Relaxed structures from a DFT study of a vacancy of S in free-standing monolayer 1T-ZrS2

They can include metastable forms and reference structures, such as a clean host or a free molecule. Learned potentials proposed many of the starting structures, and made any amorphous part.

A slab (S71Zr36, charge +2), relaxed in r2SCAN+rVV10:
107
Lattice="22.0701 0 0 -11.035 19.1132 0 0 0 19" pbc="T T F"
S 1.793 1.088 7.924
S 20.271 1.088 7.923
S -0.003 4.198 7.927
S 3.882 4.369 7.873
S 18.182 4.369 7.872
S 11.031 16.751 7.868
S 5.552 1.095 8.019
S 16.512 1.094 8.019
S -1.888 7.45 8.029
S 1.883 7.451 8.03
S -7.368 16.941 8.019
S 7.361 16.94 8.022
S -3.675 16.985 8.049
S 9.206 1.094 8.099
S 12.859 1.094 8.099
S 7.397 4.286 8.14
S 14.667 4.286 8.139
S 5.569 7.453 8.147
S 16.495 7.452 8.144
S -3.714 10.61 8.113
S -0.002 10.622 8.063
S 3.71 10.611 8.116
S 9.203 13.743 8.143
S 12.861 13.743 8.141
S -5.541 13.773 8.106
S -1.846 13.797 8.084
S 1.842 13.797 8.086
S 5.536 13.773 8.111
S -0.002 16.993 8.077
S 3.67 16.984 8.052
S 11.032 4.285 8.178
S 9.211 7.443 8.234
S 12.853 7.443 8.232
S 7.384 10.598 8.188
S 11.032 10.595 8.234
S 14.68 10.598 8.185
Zr 11.032 18.803 9.049
Zr 2.105 3.342 9.053
Zr 19.958 3.341 9.053
Zr 3.677 -0.001 9.36
Zr -0.002 6.373 9.365
Zr 7.351 19.111 9.359
Zr 5.614 3.175 9.535
Zr 16.45 3.176 9.535
Zr -3.723 6.459 9.541
Zr 3.719 6.459 9.543
Zr -1.83 9.569 9.491
Zr 1.825 9.569 9.493
Zr -3.671 12.746 9.533
Zr -0.002 12.748 9.524
Zr 3.666 12.746 9.537
Zr -9.141 15.846 9.532
Zr 9.136 15.845 9.535
Zr -5.501 15.93 9.478
Zr -1.835 15.924 9.515
Zr 1.83 15.923 9.516
Zr 5.496 15.929 9.482
Zr -3.673 19.096 9.476
Zr -0.002 19.103 9.522
Zr 3.668 19.095 9.477
Zr 9.22 3.184 9.588
Zr 12.845 3.184 9.589
Zr 14.692 6.38 9.65
Zr 5.528 9.578 9.603
Zr 16.538 9.578 9.599
Zr -7.344 12.719 9.595
Zr 7.341 12.718 9.599
Zr 7.374 6.379 9.652
Zr 11.033 6.376 9.687
Zr 9.2 9.55 9.69
Zr 12.866 9.551 9.688
Zr 11.033 12.719 9.652
S 3.552 2.177 10.75
S 18.512 2.177 10.749
S -9.308 18.131 10.747
S 9.302 18.132 10.748
S -1.828 5.172 10.753
S 1.821 5.172 10.755
S -0.003 8.416 10.891
S -3.691 14.886 10.948
S -5.584 18.088 10.878
S -1.862 18.052 10.944
S 1.856 18.052 10.945
S 5.578 18.089 10.88
S 7.33 2.09 10.982
S 11.032 2.092 11.014
S 14.734 2.091 10.983
S 5.472 5.28 10.987
S 16.592 5.281 10.986
S -3.643 8.485 10.993
S 3.637 8.485 10.996
S -5.495 11.695 11.024
S -1.832 11.662 10.957
S 1.825 11.662 10.959
S 5.489 11.695 11.028
S -7.346 14.904 10.983
S -0.003 14.868 10.957
S 3.685 14.886 10.952
S 7.341 14.905 10.987
S 11.033 14.918 10.983
S 9.181 5.275 11.081
S 12.884 5.276 11.08
S 7.324 8.495 11.087
S 11.033 8.492 11.132
S 14.742 8.495 11.085
S 9.175 11.705 11.086
S 12.892 11.705 11.083

A slab (S71Zr36), relaxed in r2SCAN+rVV10:
107
Lattice="22.0701 0 0 -11.035 19.1132 0 0 0 19" pbc="T T F"
S 3.866 4.357 7.897
S 18.208 4.356 7.899
S 11.036 16.778 7.901
S 1.793 1.089 8.01
S 20.28 1.09 8.012
S 0.001 4.195 8.009
S 5.553 1.077 8.066
S 9.211 1.079 8.132
S 12.863 1.079 8.133
S 16.521 1.077 8.067
S 7.403 4.278 8.134
S 11.037 4.269 8.146
S 14.671 4.278 8.135
S -1.867 7.457 8.067
S 1.87 7.457 8.066
S 5.567 7.458 8.134
S 16.507 7.457 8.135
S -3.697 10.624 8.133
S 0.002 10.63 8.094
S 3.7 10.624 8.132
S 7.376 10.61 8.146
S 14.697 10.61 8.146
S -5.523 13.786 8.133
S -1.839 13.805 8.13
S 1.843 13.805 8.13
S 5.526 13.787 8.133
S 9.201 13.754 8.136
S 12.872 13.753 8.136
S -7.35 16.954 8.067
S -3.668 16.986 8.095
S 0.002 16.993 8.13
S 3.672 16.986 8.095
S 7.354 16.955 8.068
S 9.212 7.443 8.187
S 12.862 7.443 8.187
S 11.037 10.604 8.187
Zr 2.117 3.347 9.137
Zr 19.957 3.346 9.141
Zr 11.038 18.797 9.144
Zr 3.684 -0.001 9.444
Zr 18.391 -0.001 9.445
Zr 0.001 6.378 9.443
Zr -1.833 9.572 9.53
Zr 1.836 9.573 9.529
Zr -5.501 15.926 9.531
Zr 5.506 15.927 9.531
Zr -3.666 19.103 9.53
Zr 3.671 19.103 9.531
Zr 5.628 3.182 9.552
Zr 9.228 3.193 9.595
Zr 12.847 3.193 9.595
Zr 16.447 3.181 9.553
Zr 7.381 6.386 9.62
Zr 11.037 6.383 9.642
Zr 14.693 6.385 9.621
Zr -3.727 6.468 9.555
Zr 3.73 6.469 9.553
Zr 5.54 9.582 9.595
Zr 9.206 9.553 9.642
Zr 12.867 9.553 9.643
Zr 16.534 9.581 9.596
Zr -3.672 12.747 9.573
Zr 3.675 12.747 9.573
Zr 7.349 12.717 9.596
Zr 11.037 12.717 9.622
Zr 14.725 12.715 9.596
Zr 0.002 12.75 9.57
Zr -9.136 15.838 9.555
Zr 9.141 15.839 9.556
Zr -1.831 15.926 9.57
Zr 1.836 15.926 9.571
Zr 0.002 19.109 9.573
S 3.582 2.181 10.815
S 18.491 2.18 10.818
S -1.835 5.199 10.817
S 1.84 5.198 10.814
S -9.289 18.11 10.819
S 9.294 18.11 10.82
S 0.002 8.433 10.944
S -5.57 18.085 10.944
S 5.573 18.084 10.946
S 7.341 2.11 11.028
S 11.037 2.107 11.038
S 14.733 2.111 11.03
S 5.501 5.3 10.992
S 16.572 5.3 10.994
S -3.655 8.489 11.029
S 3.658 8.489 11.027
S -5.5 11.691 11.038
S -1.832 11.665 11.002
S 1.835 11.665 11.002
S 5.503 11.691 11.038
S -7.351 14.89 11.03
S -3.688 14.881 11.002
S 0.002 14.867 11.024
S 3.692 14.88 11.003
S 7.354 14.889 11.031
S 11.037 14.888 10.995
S -1.855 18.057 11.002
S 1.858 18.057 11.003
S 9.192 5.296 11.063
S 12.881 5.296 11.064
S 7.343 8.498 11.063
S 11.037 8.496 11.103
S 14.73 8.499 11.064
S 9.188 11.694 11.064
S 12.886 11.694 11.064

A slab (S71Zr36, charge +1, net moment 1 μB), relaxed in r2SCAN+rVV10:
107
Lattice="22.0701 0 0 -11.035 19.1132 0 0 0 19" pbc="T T F"
S 3.868 4.357 7.904
S 18.197 4.357 7.891
S 11.033 16.767 7.903
S 1.791 1.086 7.993
S 16.517 1.082 8.049
S 20.276 1.086 7.986
S -0.001 4.193 7.986
S -1.877 7.449 8.05
S 5.547 1.084 8.06
S 9.203 1.085 8.121
S 12.858 1.084 8.116
S 7.394 4.278 8.143
S 14.667 4.278 8.133
S 1.875 7.449 8.055
S 5.562 7.451 8.142
S 16.501 7.453 8.133
S -3.708 10.617 8.116
S -0.002 10.625 8.074
S 3.703 10.616 8.119
S -5.536 13.783 8.12
S -1.846 13.802 8.103
S 1.841 13.801 8.103
S 5.53 13.78 8.119
S 9.2 13.752 8.142
S 12.864 13.753 8.143
S -7.363 16.949 8.06
S 7.358 16.948 8.054
S -3.677 16.986 8.079
S -0.003 16.993 8.103
S 3.67 16.984 8.074
S 11.03 4.274 8.158
S 9.207 7.442 8.204
S 12.854 7.442 8.2
S 7.378 10.604 8.161
S 11.031 10.6 8.204
S 14.685 10.606 8.158
Zr 2.108 3.341 9.121
Zr 19.955 3.341 9.11
Zr 11.033 18.798 9.121
Zr -0.004 6.375 9.416
Zr -7.355 19.108 9.425
Zr 7.35 19.109 9.416
Zr 16.445 3.177 9.546
Zr -3.729 6.463 9.547
Zr -1.835 9.571 9.505
Zr 1.829 9.571 9.508
Zr -3.674 12.745 9.548
Zr -0.002 12.748 9.541
Zr 3.669 12.745 9.549
Zr -5.503 15.926 9.513
Zr -1.835 15.923 9.542
Zr 1.83 15.923 9.541
Zr 5.498 15.925 9.508
Zr -3.671 19.098 9.513
Zr -0.003 19.105 9.549
Zr 3.666 19.098 9.505
Zr 5.618 3.177 9.56
Zr 9.222 3.189 9.595
Zr 12.843 3.189 9.588
Zr 7.375 6.382 9.634
Zr 14.688 6.382 9.626
Zr 3.722 6.463 9.558
Zr 5.533 9.579 9.595
Zr 16.532 9.579 9.589
Zr 7.343 12.714 9.595
Zr 11.032 12.715 9.634
Zr 14.722 12.714 9.595
Zr -9.142 15.839 9.56
Zr 9.136 15.839 9.557
Zr 11.032 6.38 9.656
Zr 9.201 9.55 9.659
Zr 12.863 9.551 9.656
S 3.569 2.178 10.805
S 18.493 2.179 10.794
S -1.838 5.189 10.794
S 1.829 5.19 10.801
S -9.299 18.115 10.805
S 9.291 18.116 10.801
S -0.004 8.432 10.919
S -5.573 18.081 10.927
S 5.568 18.083 10.919
S 7.339 2.1 11.015
S 11.035 2.099 11.026
S 14.728 2.101 11.005
S 5.488 5.294 10.998
S 16.577 5.293 10.986
S -3.653 8.49 11.005
S 3.646 8.492 11.012
S -5.499 11.689 11.026
S -1.834 11.664 10.974
S 1.828 11.665 10.976
S 5.493 11.692 11.029
S -7.347 14.889 11.015
S -3.688 14.878 10.978
S -0.002 14.865 10.988
S 3.684 14.88 10.976
S 7.341 14.891 11.012
S 11.031 14.895 10.998
S -1.857 18.05 10.978
S 1.854 18.051 10.974
S 9.187 5.288 11.07
S 12.88 5.288 11.065
S 7.333 8.498 11.071
S 11.033 8.493 11.109
S 14.733 8.497 11.065
S 9.179 11.696 11.071
S 12.886 11.694 11.07

A slab (S71Zr36, charge +2), relaxed in HSE06:
107
Lattice="22.0655 0 0 -11.0328 19.1093 0 0 0 19" pbc="T T F"
S 1.791 1.09 7.939
S 20.27 1.091 7.95
S -0.004 4.196 7.947
S 3.891 4.374 7.877
S 18.171 4.373 7.889
S 11.03 16.739 7.88
S 5.56 1.094 8.03
S 16.506 1.094 8.047
S -1.888 7.455 8.045
S 1.884 7.456 8.041
S -7.361 16.934 8.031
S 7.358 16.937 8.045
S 9.211 1.093 8.121
S 12.859 1.094 8.129
S 7.405 4.288 8.146
S 5.573 7.457 8.15
S -3.711 10.614 8.127
S -0.001 10.629 8.081
S 3.71 10.617 8.128
S 12.861 13.74 8.148
S -5.535 13.772 8.12
S -1.841 13.8 8.109
S 1.843 13.801 8.114
S 5.534 13.776 8.129
S -3.666 16.981 8.072
S 0.002 16.991 8.11
S 3.668 16.983 8.084
S 11.035 4.285 8.19
S 14.663 4.286 8.158
S 9.214 7.445 8.235
S 12.853 7.444 8.239
S 16.492 7.454 8.157
S 7.386 10.601 8.191
S 11.033 10.595 8.236
S 14.679 10.598 8.19
S 9.202 13.742 8.153
Zr 2.118 3.349 9.051
Zr 19.945 3.349 9.061
Zr 11.032 18.787 9.053
Zr 3.681 -0.001 9.356
Zr 18.384 0 9.374
Zr 0 6.376 9.37
Zr 5.621 3.179 9.532
Zr 16.443 3.18 9.55
Zr -3.725 6.466 9.549
Zr 3.725 6.465 9.54
Zr -1.829 9.573 9.499
Zr 1.828 9.573 9.498
Zr -3.669 12.746 9.545
Zr 0 12.749 9.543
Zr -9.136 15.838 9.535
Zr 9.135 15.838 9.544
Zr -5.497 15.927 9.488
Zr -1.833 15.922 9.538
Zr 1.832 15.922 9.545
Zr 5.496 15.927 9.502
Zr -3.669 19.093 9.487
Zr 0 19.101 9.546
Zr 3.668 19.093 9.503
Zr 9.222 3.187 9.595
Zr 12.842 3.188 9.603
Zr 7.377 6.384 9.648
Zr -5.532 9.581 9.602
Zr 5.532 9.581 9.599
Zr -7.342 12.716 9.596
Zr 3.669 12.746 9.55
Zr 7.341 12.715 9.601
Zr 11.033 6.38 9.687
Zr 14.688 6.385 9.657
Zr 9.201 9.551 9.686
Zr 12.863 9.552 9.687
Zr 11.032 12.715 9.65
S 3.557 2.181 10.738
S 1.829 5.173 10.744
S -9.303 18.126 10.74
S 9.308 18.126 10.748
S 18.509 2.183 10.753
S -1.827 5.176 10.751
S 0 8.417 10.889
S -5.584 18.088 10.877
S 5.583 18.088 10.893
S 7.33 2.097 10.98
S 11.029 2.1 11.023
S 14.732 2.098 10.994
S 5.476 5.284 10.975
S 16.589 5.287 10.987
S -3.643 8.49 10.992
S 3.642 8.486 10.987
S -5.496 11.694 11.023
S -1.832 11.661 10.964
S 1.829 11.66 10.965
S 5.495 11.691 11.026
S -7.343 14.9 10.981
S -3.692 14.883 10.958
S -0.003 14.865 10.975
S 3.689 14.881 10.967
S 7.344 14.898 10.991
S 11.035 14.912 10.978
S -1.863 18.052 10.958
S 1.857 18.052 10.966
S 9.181 5.282 11.074
S 12.88 5.283 11.081
S 7.326 8.497 11.076
S 11.032 8.495 11.123
S 14.738 8.5 11.08
S 9.177 11.702 11.077
S 12.89 11.704 11.076

A slab (S71Zr36, charge +1, net moment 1 μB), relaxed in HSE06:
107
Lattice="22.0655 0 0 -11.0328 19.1093 0 0 0 19" pbc="T T F"
S 3.879 4.363 7.902
S 18.188 4.362 7.919
S 11.032 16.754 7.9
S 1.788 1.091 8.001
S 20.274 1.093 8.014
S -0.003 4.19 8.014
S 5.554 1.082 8.061
S 9.21 1.08 8.137
S 12.861 1.081 8.146
S 16.514 1.083 8.082
S 7.402 4.277 8.143
S -1.875 7.451 8.08
S 1.872 7.452 8.074
S 5.566 7.455 8.145
S -3.699 10.615 8.144
S 0 10.625 8.109
S 3.7 10.618 8.142
S 9.198 13.746 8.145
S 12.868 13.745 8.142
S -5.524 13.778 8.136
S -1.838 13.799 8.136
S 1.84 13.8 8.139
S 5.526 13.781 8.142
S -7.354 16.943 8.061
S 7.353 16.947 8.074
S -3.666 16.979 8.098
S 0.002 16.987 8.137
S 3.67 16.982 8.11
S 11.036 4.27 8.168
S 14.668 4.276 8.159
S 9.211 7.439 8.203
S 12.86 7.438 8.209
S 16.501 7.452 8.157
S 7.377 10.604 8.163
S 11.035 10.598 8.202
S 14.691 10.601 8.166
Zr 2.123 3.349 9.115
Zr 19.943 3.349 9.131
Zr 11.033 18.781 9.113
Zr 0.001 6.374 9.433
Zr -7.351 19.107 9.413
Zr 7.352 19.107 9.433
Zr 5.627 3.18 9.548
Zr -1.831 9.569 9.532
Zr 1.833 9.569 9.529
Zr -9.135 15.83 9.547
Zr -5.5 15.923 9.517
Zr 5.501 15.922 9.53
Zr -3.668 19.096 9.517
Zr 3.669 19.095 9.534
Zr 9.226 3.19 9.595
Zr 12.841 3.19 9.606
Zr 16.439 3.18 9.57
Zr 7.38 6.383 9.627
Zr 14.687 6.383 9.642
Zr -3.729 6.467 9.567
Zr 3.731 6.467 9.553
Zr 9.204 9.548 9.65
Zr 5.538 9.578 9.596
Zr 16.529 9.578 9.603
Zr -3.671 12.742 9.568
Zr 0.001 12.746 9.572
Zr 3.673 12.742 9.57
Zr 7.346 12.709 9.596
Zr 11.033 12.711 9.627
Zr 14.722 12.709 9.594
Zr 9.136 15.83 9.553
Zr -1.832 15.92 9.567
Zr 1.834 15.92 9.572
Zr 0.001 19.102 9.569
Zr 11.034 6.38 9.654
Zr 12.862 9.549 9.653
S 3.576 2.18 10.787
S 18.492 2.181 10.806
S -1.837 5.19 10.805
S 1.843 5.187 10.794
S -9.294 18.107 10.786
S 9.301 18.106 10.794
S 0.002 8.426 10.933
S -5.576 18.081 10.916
S 5.576 18.079 10.934
S 7.338 2.103 11.005
S 11.03 2.103 11.032
S 14.725 2.103 11.023
S 5.495 5.292 10.983
S 16.573 5.295 11
S -3.654 8.49 11.02
S 3.656 8.487 11.011
S -5.501 11.69 11.03
S -1.833 11.661 10.993
S 1.834 11.66 10.993
S 5.502 11.686 11.03
S -7.347 14.887 11.005
S -3.692 14.878 10.986
S -0.001 14.863 11.01
S 3.691 14.876 10.994
S 7.35 14.884 11.012
S 11.035 14.889 10.983
S -1.86 18.052 10.987
S 1.855 18.051 10.995
S 9.188 5.29 11.06
S 12.875 5.291 11.068
S 7.339 8.496 11.058
S 11.032 8.493 11.1
S 14.727 8.499 11.067
S 9.184 11.691 11.059
S 12.884 11.692 11.059

A slab (S71Zr36), relaxed in HSE06:
107
Lattice="22.0655 0 0 -11.0328 19.1093 0 0 0 19" pbc="T T F"
S 3.867 4.356 7.918
S 18.195 4.359 7.906
S 11.031 16.762 7.902
S 1.788 1.093 8.037
S 20.277 1.092 8.03
S 0.001 4.188 8.04
S 5.548 1.075 8.085
S 9.204 1.075 8.145
S 12.856 1.075 8.141
S 16.513 1.075 8.076
S 7.397 4.275 8.149
S 14.663 4.276 8.143
S -1.868 7.453 8.084
S 1.866 7.452 8.087
S 5.562 7.453 8.15
S 16.499 7.455 8.145
S -3.697 10.619 8.145
S -0.001 10.624 8.111
S 3.694 10.618 8.146
S 9.196 13.745 8.14
S 12.867 13.746 8.143
S -5.524 13.782 8.144
S -1.841 13.8 8.142
S 1.837 13.799 8.14
S 5.52 13.781 8.14
S -7.351 16.95 8.082
S 7.348 16.949 8.074
S -3.672 16.981 8.109
S -0.003 16.986 8.14
S 3.667 16.981 8.103
S 11.03 4.265 8.151
S 9.204 7.437 8.195
S 12.856 7.438 8.193
S 7.369 10.604 8.151
S 11.031 10.599 8.192
S 14.692 10.606 8.15
Zr 19.937 3.351 9.145
Zr 11.031 18.775 9.139
Zr 2.124 3.35 9.158
Zr 7.35 19.106 9.445
Zr -0.001 6.374 9.458
Zr -1.837 9.568 9.54
Zr 1.834 9.568 9.541
Zr -5.504 15.92 9.538
Zr 5.501 15.92 9.531
Zr -7.353 19.106 9.455
Zr -3.669 19.098 9.539
Zr 3.666 19.098 9.532
Zr 5.629 3.181 9.565
Zr 9.225 3.193 9.6
Zr 12.837 3.192 9.597
Zr 16.432 3.181 9.556
Zr 7.378 6.383 9.628
Zr 11.031 6.381 9.642
Zr 14.684 6.383 9.624
Zr -3.734 6.47 9.559
Zr 3.731 6.469 9.566
Zr 9.203 9.548 9.642
Zr 12.859 9.548 9.641
Zr 5.539 9.578 9.601
Zr 16.524 9.578 9.599
Zr -3.675 12.741 9.577
Zr -0.002 12.745 9.576
Zr 3.672 12.741 9.575
Zr 7.345 12.707 9.595
Zr 11.031 12.71 9.622
Zr 14.717 12.706 9.598
Zr -9.135 15.825 9.559
Zr 9.132 15.826 9.551
Zr -1.835 15.92 9.575
Zr 1.832 15.921 9.572
Zr -0.002 19.104 9.574
S 3.583 2.18 10.823
S 18.48 2.18 10.811
S -1.847 5.195 10.817
S 1.841 5.198 10.825
S -9.297 18.098 10.813
S 9.29 18.099 10.808
S -0.002 8.43 10.949
S -5.573 18.078 10.946
S 5.57 18.078 10.938
S 7.34 2.107 11.031
S 11.032 2.103 11.034
S 14.724 2.107 11.026
S 5.5 5.298 10.998
S 16.563 5.297 10.991
S -3.661 8.486 11.029
S 3.657 8.488 11.033
S -5.503 11.686 11.034
S -1.835 11.661 11.002
S 1.833 11.662 11.002
S 5.5 11.688 11.033
S -7.353 14.881 11.028
S -3.691 14.875 11.001
S -0.001 14.863 11.021
S 3.689 14.876 10.997
S 7.349 14.883 11.022
S 11.029 14.88 10.988
S -1.856 18.05 11
S 1.855 18.051 10.997
S 9.19 5.294 11.061
S 12.874 5.293 11.058
S 7.341 8.497 11.061
S 11.031 8.492 11.098
S 14.722 8.495 11.058
S 9.182 11.688 11.056
S 12.879 11.687 11.057

A slab (S71Zr36, charge -1, net moment 1 μB), relaxed in r2SCAN+rVV10:
107
Lattice="22.0701 0 0 -11.035 19.1132 0 0 0 19" pbc="T T F"
S 3.857 4.352 7.906
S 18.212 4.352 7.917
S 11.034 16.784 7.916
S 1.789 1.09 8.027
S 20.281 1.092 8.032
S -0.001 4.192 8.027
S 5.548 1.075 8.064
S 9.209 1.077 8.128
S 12.864 1.076 8.128
S 16.522 1.078 8.08
S 7.398 4.275 8.126
S 11.036 4.266 8.139
S 14.674 4.275 8.134
S -1.868 7.455 8.075
S 1.865 7.454 8.067
S 5.56 7.457 8.129
S 16.509 7.456 8.129
S -3.695 10.623 8.131
S -0.002 10.629 8.099
S 3.696 10.624 8.129
S 7.372 10.612 8.14
S 14.697 10.61 8.141
S -5.523 13.788 8.131
S -1.84 13.804 8.122
S 1.84 13.806 8.13
S 5.524 13.79 8.129
S 9.199 13.759 8.136
S 12.871 13.756 8.128
S -7.353 16.956 8.07
S -3.671 16.985 8.095
S 0.002 16.991 8.127
S 3.671 16.987 8.102
S 7.355 16.958 8.078
S 9.209 7.442 8.17
S 12.862 7.442 8.177
S 11.036 10.606 8.175
Zr 2.116 3.344 9.159
Zr 19.958 3.349 9.169
Zr 11.041 18.797 9.169
Zr 18.387 -0.002 9.464
Zr 0.001 6.381 9.459
Zr -1.834 9.574 9.538
Zr 1.835 9.575 9.534
Zr -5.501 15.925 9.534
Zr 5.503 15.925 9.54
Zr -7.348 19.11 9.457
Zr -3.665 19.102 9.53
Zr 3.668 19.104 9.541
Zr 5.629 3.182 9.554
Zr 9.228 3.192 9.59
Zr 12.844 3.193 9.595
Zr 16.443 3.185 9.565
Zr 7.382 6.386 9.612
Zr 11.036 6.383 9.633
Zr 14.69 6.388 9.619
Zr -3.731 6.473 9.562
Zr 3.73 6.469 9.556
Zr 5.539 9.581 9.592
Zr 9.206 9.553 9.633
Zr 12.867 9.553 9.634
Zr 16.534 9.584 9.595
Zr -3.672 12.747 9.574
Zr 3.673 12.747 9.574
Zr 7.348 12.715 9.596
Zr 11.037 12.715 9.618
Zr 14.727 12.714 9.593
Zr 0 12.751 9.573
Zr -9.134 15.833 9.56
Zr 9.141 15.837 9.566
Zr -1.832 15.925 9.571
Zr 1.834 15.926 9.574
Zr 0 19.108 9.573
S 3.589 2.181 10.832
S 18.486 2.18 10.84
S -1.836 5.205 10.841
S 1.844 5.203 10.831
S -9.284 18.106 10.84
S 9.292 18.106 10.839
S 7.347 2.112 11.027
S 11.036 2.108 11.04
S 14.729 2.113 11.037
S 5.506 5.302 10.999
S 16.569 5.304 11.003
S 0.004 8.439 10.957
S -3.655 8.494 11.036
S 3.665 8.491 11.03
S -5.499 11.692 11.047
S -1.831 11.667 11.009
S 1.837 11.666 11.014
S 5.505 11.689 11.039
S -7.345 14.886 11.033
S -3.686 14.881 11.009
S 0.004 14.868 11.027
S 3.691 14.879 11.012
S 7.356 14.884 11.037
S 11.039 14.883 11.003
S -5.563 18.082 10.953
S -1.853 18.057 11.012
S 1.856 18.056 11.009
S 5.571 18.082 10.964
S 9.194 5.297 11.057
S 12.879 5.299 11.067
S 7.346 8.499 11.06
S 11.038 8.496 11.094
S 14.728 8.501 11.064
S 9.19 11.691 11.067
S 12.887 11.69 11.061

A slab (S71Zr36, charge -2), relaxed in r2SCAN+rVV10:
107
Lattice="22.0701 0 0 -11.035 19.1132 0 0 0 19" pbc="T T F"
S 3.852 4.349 7.902
S 18.205 4.348 7.918
S 11.029 16.779 7.917
S 1.784 1.086 8.024
S 20.278 1.09 8.032
S -0.008 4.188 8.024
S 5.547 1.07 8.063
S 9.207 1.071 8.132
S 12.86 1.072 8.134
S 16.514 1.074 8.08
S 7.396 4.27 8.123
S 11.033 4.261 8.145
S 14.669 4.27 8.135
S -1.874 7.456 8.072
S 1.861 7.455 8.064
S 5.556 7.457 8.125
S 16.503 7.455 8.129
S -3.7 10.622 8.133
S -0.007 10.629 8.106
S 3.691 10.624 8.131
S 7.367 10.611 8.145
S 14.694 10.608 8.146
S -5.526 13.784 8.134
S -1.843 13.802 8.129
S 1.834 13.805 8.135
S 5.518 13.788 8.134
S 9.193 13.755 8.136
S 12.868 13.751 8.128
S -7.354 16.95 8.069
S -3.673 16.98 8.104
S -0.003 16.987 8.133
S 3.665 16.983 8.112
S 7.347 16.952 8.077
S 9.207 7.44 8.167
S 12.858 7.439 8.176
S 11.032 10.603 8.174
Zr 2.111 3.342 9.158
Zr 19.951 3.347 9.174
Zr 11.035 18.792 9.173
Zr -0.004 6.381 9.456
Zr -1.84 9.574 9.543
Zr 1.831 9.574 9.539
Zr -5.504 15.92 9.542
Zr 5.497 15.92 9.55
Zr -7.35 19.105 9.457
Zr -3.668 19.098 9.538
Zr 7.345 19.107 9.462
Zr 5.627 3.18 9.552
Zr 9.225 3.188 9.596
Zr 12.84 3.188 9.604
Zr 16.436 3.183 9.568
Zr 7.38 6.384 9.611
Zr 11.032 6.379 9.635
Zr 14.683 6.386 9.623
Zr -3.739 6.472 9.562
Zr 3.728 6.468 9.553
Zr 5.534 9.58 9.597
Zr 9.202 9.55 9.636
Zr 12.863 9.551 9.639
Zr 16.529 9.583 9.601
Zr -3.675 12.745 9.586
Zr -0.005 12.749 9.584
Zr 3.667 12.745 9.584
Zr 7.342 12.712 9.604
Zr 11.033 12.71 9.624
Zr 14.723 12.71 9.601
Zr -9.138 15.826 9.561
Zr 9.136 15.83 9.567
Zr -1.836 15.922 9.583
Zr 1.829 15.923 9.586
Zr -0.004 19.103 9.584
Zr 3.661 19.1 9.551
S 3.583 2.178 10.834
S 18.481 2.176 10.846
S -1.841 5.205 10.844
S 1.839 5.2 10.833
S -9.288 18.102 10.844
S 9.286 18.101 10.844
S 7.34 2.111 11.032
S 14.723 2.111 11.047
S 5.501 5.299 10.999
S 16.564 5.303 11.01
S -0.001 8.435 10.964
S -3.662 8.49 11.041
S 3.66 8.486 11.033
S -1.836 11.663 11.025
S 1.832 11.662 11.027
S -7.352 14.882 11.04
S -3.692 14.878 11.026
S -0.002 14.864 11.041
S 3.686 14.875 11.029
S 7.351 14.88 11.045
S 11.035 14.879 11.011
S -5.57 18.08 10.962
S -1.86 18.055 11.027
S 1.851 18.053 11.028
S 5.567 18.08 10.974
S 11.029 2.107 11.055
S 9.189 5.296 11.065
S 12.872 5.298 11.076
S 7.342 8.494 11.067
S 11.032 8.492 11.098
S 14.722 8.499 11.074
S -5.506 11.688 11.06
S 5.501 11.684 11.053
S 9.185 11.685 11.076
S 12.882 11.686 11.073

A slab (S71Zr36, charge +2), relaxed in rev-vdW-DF2:
107
Lattice="21.9866 0 0 -10.9933 19.041 0 0 0 19" pbc="T T F"
S 1.794 1.082 7.905
S 20.192 1.082 7.904
S -0.001 4.19 7.908
S 3.876 4.358 7.864
S 18.108 4.358 7.863
S 10.992 16.681 7.86
S 5.541 1.095 8.007
S 16.444 1.095 8.007
S -1.886 7.428 8.013
S 1.885 7.428 8.014
S 0 10.589 8.044
S -7.338 16.871 8.006
S -3.655 16.921 8.037
S 3.655 16.921 8.04
S 7.336 16.87 8.008
S 9.176 1.094 8.088
S 12.81 1.094 8.089
S 7.372 4.274 8.127
S 14.613 4.273 8.126
S 5.551 7.425 8.131
S 16.434 7.424 8.128
S -3.702 10.575 8.092
S 3.702 10.575 8.095
S -5.519 13.722 8.089
S -1.836 13.749 8.07
S 1.837 13.749 8.072
S 5.518 13.721 8.093
S 9.172 13.694 8.127
S 12.812 13.695 8.124
S 0 16.931 8.068
S 10.993 4.274 8.16
S 9.18 7.419 8.213
S 12.805 7.418 8.212
S 7.362 10.56 8.165
S 10.993 10.556 8.212
S 14.624 10.559 8.162
Zr 10.992 18.732 9.048
Zr 2.1 3.331 9.051
Zr 19.884 3.33 9.05
Zr 3.668 -0.001 9.35
Zr 18.316 -0.002 9.349
Zr 0 6.355 9.355
Zr 5.596 3.166 9.543
Zr 16.388 3.167 9.543
Zr -3.707 6.44 9.548
Zr 3.708 6.44 9.55
Zr -1.821 9.538 9.483
Zr 1.821 9.538 9.485
Zr -3.655 12.701 9.529
Zr 0 12.703 9.523
Zr 3.655 12.701 9.533
Zr -9.104 15.786 9.54
Zr 9.103 15.786 9.543
Zr -5.477 15.871 9.477
Zr -1.825 15.865 9.519
Zr 1.826 15.865 9.521
Zr 5.477 15.87 9.48
Zr -3.656 19.025 9.477
Zr 0 19.032 9.527
Zr 3.655 19.024 9.478
Zr 9.189 3.175 9.588
Zr 12.797 3.175 9.588
Zr 7.35 6.36 9.649
Zr 14.637 6.361 9.647
Zr -5.511 9.546 9.591
Zr 5.511 9.546 9.595
Zr -7.315 12.671 9.588
Zr 7.316 12.671 9.593
Zr 10.994 12.671 9.647
Zr 10.994 6.357 9.683
Zr 9.169 9.517 9.685
Zr 12.818 9.518 9.683
S 3.538 2.167 10.76
S 18.448 2.167 10.759
S -1.814 5.154 10.762
S 1.812 5.154 10.764
S -9.269 18.068 10.758
S 9.268 18.069 10.758
S -0.001 8.39 10.897
S -5.561 18.021 10.89
S 5.56 18.023 10.892
S 7.307 2.083 10.998
S 10.993 2.088 11.031
S 14.678 2.084 10.998
S 5.456 5.265 11.002
S 16.53 5.265 11
S -3.626 8.462 11.003
S 3.625 8.462 11.005
S -1.823 11.621 10.968
S 1.821 11.621 10.97
S -5.473 11.653 11.033
S 5.472 11.653 11.037
S -7.312 14.847 10.997
S -3.676 14.83 10.964
S -0.001 14.813 10.975
S 3.674 14.83 10.967
S 7.311 14.848 11.001
S 10.993 14.86 10.997
S -1.853 17.985 10.963
S 1.852 17.986 10.964
S 9.15 5.259 11.092
S 12.837 5.26 11.091
S 7.298 8.469 11.095
S 10.994 8.464 11.14
S 14.689 8.469 11.092
S 9.142 11.664 11.093
S 12.846 11.664 11.091
